Relaxed surfaces of AlP (P63/mmc)

Miller indices refer to the conventional cell with roughly a = 3.6 Å, c = 5.7 Å. A slab's termination, or an adsorbate's site, needn't be the most stable one. Unless it was free, the lattice is the bulk crystal's, which may come from another functional.

A (10-12) slab (8 Al and 8 P atoms), relaxed in RPBE:
16
Lattice="3.632 0 0 0 8.5469 0 0 0 21.0175" pbc="T T F"
P 1.816 0.045 6.899
Al 0 1.556 7.42
P 1.816 3.661 7.461
Al 1.816 6.161 7.638
Al 0 3.844 9.207
P 0 6.425 9.188
Al 1.816 8.423 9.393
P 0 1.461 9.892
P 1.816 4.057 11.126
Al 0 5.642 11.625
Al 1.816 1.674 11.81
P 1.816 7.64 11.83
Al 0 7.905 13.38
P 0 1.857 13.556
Al 1.816 3.963 13.598
P 0 5.473 14.118

A (10-12) slab with O added as an adsorbate (16 Al, 1 O and 16 P atoms), relaxed in RPBE with the first 16 atoms held:
33
Lattice="7.2639 0 0 0 8.5469 0 0 0 21.0175" pbc="T T F"
P 1.816 0.045 5.649
P 5.448 0.045 5.649
Al 0 1.556 6.17
Al 3.632 1.556 6.17
P 1.816 3.661 6.211
P 5.448 3.661 6.211
Al 1.816 6.161 6.388
Al 5.448 6.161 6.388
P 0 6.425 7.938
P 3.632 6.425 7.938
Al 0 3.844 7.957
Al 3.632 3.844 7.957
Al 1.816 8.423 8.143
Al 5.448 8.423 8.143
P 0 1.461 8.642
P 3.632 1.461 8.642
P 1.826 4.078 9.891
P 5.438 4.078 9.891
Al 0 5.629 10.381
Al 3.632 5.677 10.384
Al 1.865 1.685 10.519
Al 5.399 1.685 10.519
P 1.778 7.678 10.629
P 5.486 7.678 10.629
Al 3.632 7.918 12.143
P 0 2.035 12.207
P 3.632 1.856 12.327
Al 0 7.696 12.269
Al 1.845 3.953 12.374
Al 5.419 3.953 12.374
P 0 5.407 12.921
P 3.632 5.5 12.875
O 0 0.69 13.184

A (0001) slab (12 Al and 12 P atoms), relaxed in r2SCAN:
24
Lattice="3.5982 0 0 0 6.2323 0 0 0 31.0363" pbc="T T F"
P 1.799 1.237 6.883
Al 0 0.394 8.219
Al 1.799 2.822 8.577
P 1.799 5.082 9.494
P 0 2.085 10
Al 0 6.078 11.078
Al 1.799 3.169 11.358
P 1.799 0.953 12.571
P 0 4.182 12.688
Al 0 0.029 14.016
Al 1.799 3.062 14.157
P 0 2.052 15.497
P 1.799 5.168 15.539
Al 0 6.178 16.88
Al 1.799 3.145 17.021
P 1.799 1.066 18.348
P 0 4.069 18.466
Al 0 0.052 19.678
Al 1.799 2.962 19.958
P 1.799 5.201 21.036
P 0 1.966 21.543
Al 0 5.939 22.459
Al 1.799 3.51 22.817
P 0 4.353 24.153

A (11-22) slab (14 Al and 14 P atoms), relaxed in r2SCAN:
28
Lattice="6.2323 0 0 0 6.7453 0 0 0 24.5722" pbc="T T F"
P 2.445 0.679 6.296
Al 3.964 1.977 7.443
P 4.826 4.06 7.368
Al 3.441 5.851 7.781
Al 1.16 0.827 8.176
P 5.172 0.434 8.657
Al 6.143 4.445 9.283
P 1.957 5.741 9.757
P 1.124 2.491 9.855
Al 6.188 0.488 10.831
Al 2.934 3.644 10.816
P 5.125 5.037 11.472
P 4.189 1.727 11.593
Al 0 2.906 12.286
Al 3.116 6.279 12.286
P 2.043 4.086 12.979
P 1.107 0.776 13.101
Al 0.044 5.325 13.741
Al 3.298 2.169 13.756
P 5.108 3.321 14.718
P 4.275 0.072 14.816
Al 0.089 1.368 15.289
P 1.06 5.379 15.915
Al 5.072 4.986 16.396
Al 2.791 6.707 16.792
Al 2.269 3.836 17.13
P 1.406 1.752 17.204
P 3.787 5.134 18.276

A (11-20) slab (14 Al and 14 P atoms), relaxed in r2SCAN:
28
Lattice="5.7054 0 0 0 6.2323 0 0 0 24.7146" pbc="T T F"
P 1.628 1.478 6.322
P 4.481 4.734 6.322
Al 0.123 3.019 7.188
Al 2.976 3.194 7.188
Al 2.144 0.528 8.409
Al 4.997 5.684 8.409
P 4.357 1.841 8.753
P 1.504 4.371 8.753
P 1.476 1.124 10.585
Al 5.692 3.055 10.637
Al 2.839 3.157 10.637
P 4.328 5.088 10.585
P 4.279 2.036 12.35
P 1.426 4.176 12.35
Al 0.001 6.225 12.351
Al 2.853 6.219 12.351
P 1.381 1.124 14.118
Al 2.872 3.055 14.066
Al 0.019 3.157 14.066
P 4.234 5.088 14.118
P 4.199 1.842 15.946
P 1.347 4.37 15.946
Al 0.703 0.527 16.291
Al 3.556 5.685 16.291
Al 2.726 3.018 17.512
Al 5.579 3.194 17.512
P 1.22 1.477 18.378
P 4.073 4.735 18.378

A (10-12) slab (14 Al and 14 P atoms), relaxed in r2SCAN:
28
Lattice="3.5982 0 0 0 8.4494 0 0 0 27.2463" pbc="T T F"
P 1.799 0.041 6.91
Al 0 1.611 7.383
P 1.799 3.567 7.482
Al 1.799 6.058 7.524
P 0 6.292 9.056
Al 0 3.782 9.31
Al 1.799 8.173 9.366
P 0 1.363 9.819
P 1.799 4.016 11.149
Al 0 5.703 11.531
Al 1.799 1.547 11.563
P 1.799 7.48 11.822
P 0 1.743 13.281
Al 1.799 3.48 13.623
Al 0 7.705 13.623
P 0 5.218 13.965
P 1.799 7.93 15.424
Al 0 1.258 15.715
Al 1.799 5.413 15.683
P 1.799 2.945 16.097
P 0 5.598 17.427
Al 0 3.178 17.937
Al 1.799 7.237 17.88
P 0 0.669 18.19
Al 1.799 0.902 19.722
P 1.799 3.394 19.764
Al 0 5.35 19.864
P 1.799 6.92 20.336

A (20-23) slab (36 Al and 36 P atoms), relaxed in r2SCAN with the first 26 atoms held:
72
Lattice="7.1964 0 0 1.7991 14.7513 0 0 0 24.7672" pbc="T T F"
Al 3.598 4.413 10.576
Al 7.196 4.413 10.576
P 1.799 13.222 11.078
P 5.397 13.222 11.078
Al 1.799 0.232 11.178
Al 5.397 0.232 11.178
P 3.598 1.994 11.279
P 7.196 1.994 11.279
Al 1.799 10.802 11.781
Al 5.397 10.802 11.781
P 1.799 4.859 12.283
P 5.397 4.859 12.283
Al 3.598 6.62 12.384
Al 7.196 6.62 12.384
P 1.799 8.382 12.484
P 5.397 8.382 12.484
Al 1.799 2.439 12.986
Al 5.397 2.439 12.986
P 3.598 11.247 13.488
P 7.196 11.247 13.488
Al 1.799 13.008 13.589
Al 5.397 13.008 13.589
P 1.799 0.019 13.689
P 5.397 0.019 13.689
Al 3.598 8.827 14.191
Al 7.196 8.827 14.191
P 5.403 8.423 7.405
P 5.381 11.922 7.376
P 1.798 8.71 7.474
Al 1.792 14.312 7.611
Al 3.761 10.111 7.729
Al 7.035 10.124 7.727
P 1.79 12.079 7.681
Al 1.806 6.438 8.402
Al 5.399 6.303 8.453
P 5.333 0.52 8.571
P 1.839 0.553 8.559
P 5.404 3.93 8.691
P 1.802 4.011 8.717
Al 3.585 2.234 8.81
Al 7.202 2.189 8.921
Al 3.727 12.621 9.218
Al 7.023 12.647 9.176
P 3.601 6.813 9.92
P 7.203 6.81 9.918
Al 5.403 8.632 9.935
Al 1.794 8.707 9.961
P 3.622 10.342 10.163
P 7.169 10.363 10.152
P 3.574 2.898 14.605
P 7.223 2.878 14.616
Al 5.402 4.533 14.806
Al 1.794 4.608 14.833
P 3.596 6.428 14.847
P 7.19 6.43 14.849
Al 3.47 0.62 15.55
Al 0.173 0.593 15.591
Al 7.19 11.052 15.846
Al 3.612 11.006 15.958
P 5.395 9.229 16.051
P 1.793 9.311 16.076
P 1.863 12.72 16.196
P 5.358 12.688 16.208
Al 1.797 6.938 16.314
Al 5.39 6.802 16.365
Al 3.436 3.129 17.038
Al 7.358 3.116 17.041
P 5.407 1.161 17.086
Al 7.203 13.68 17.157
P 5.398 4.53 17.293
P 1.816 1.318 17.391
P 1.794 4.817 17.362

A (10-11) slab (24 Al and 24 P atoms), relaxed in r2SCAN:
48
Lattice="6.7453 0 0 -1.9194 6.9357 0 0 0 30.3289" pbc="T T F"
P 2.096 6.2 7.497
Al 4.277 6.765 7.839
P 3.534 2.815 7.985
P 0.22 1.927 8.449
Al 1.413 4.065 8.354
Al 2.354 0.682 8.537
P -0.81 5.33 8.528
Al 4.728 1.568 9.708
Al 3.861 4.521 9.705
P 1.639 4.189 10.804
P 2.7 0.737 10.927
Al 0.515 1.937 11.014
Al -0.527 5.532 11.008
P 4.02 6.715 11.149
P 5.134 3.291 11.366
Al 1.918 6.105 12.442
Al 2.901 2.689 12.452
P 0.738 2.058 13.555
P -0.246 5.548 13.559
Al 4.342 6.81 13.745
Al 5.332 3.339 13.852
P 4.121 1.14 14.019
P 3.144 4.606 14.026
Al 1.939 0.532 15.139
Al 0.995 4.014 15.19
P 5.558 3.406 16.31
P 4.615 6.875 16.303
Al 4.347 1.207 16.477
Al 3.418 4.671 16.584
P 2.196 2.488 16.774
P 1.26 5.933 16.77
Al 0.033 1.857 17.877
Al -0.904 5.376 17.887
P 4.545 1.254 18.963
P 3.74 4.766 19.179
Al 2.419 2.608 19.315
Al 1.541 5.949 19.321
P 0.234 3.809 19.402
P 1.294 0.356 19.525
Al 5.818 0.025 20.624
Al 4.951 2.977 20.621
Al 0.58 3.863 21.791
P 1.824 6.151 21.801
P 2.714 2.619 21.88
Al 1.521 0.48 21.975
P 6.145 1.731 22.344
Al 3.483 4.716 22.49
P -1.082 5.281 22.832
